Relaxed crystal structures

YHfAs2 (R-3m), relaxed in r2SCAN:
{"group": "R-3m", "cell": {"a": 3.94, "c": 19.505}, "sites": [["Y", "3a", 0, 0, 0], ["Hf", "3b", 0, 0, 0.5], ["As", "6c", 0, 0, 0.2441]]}
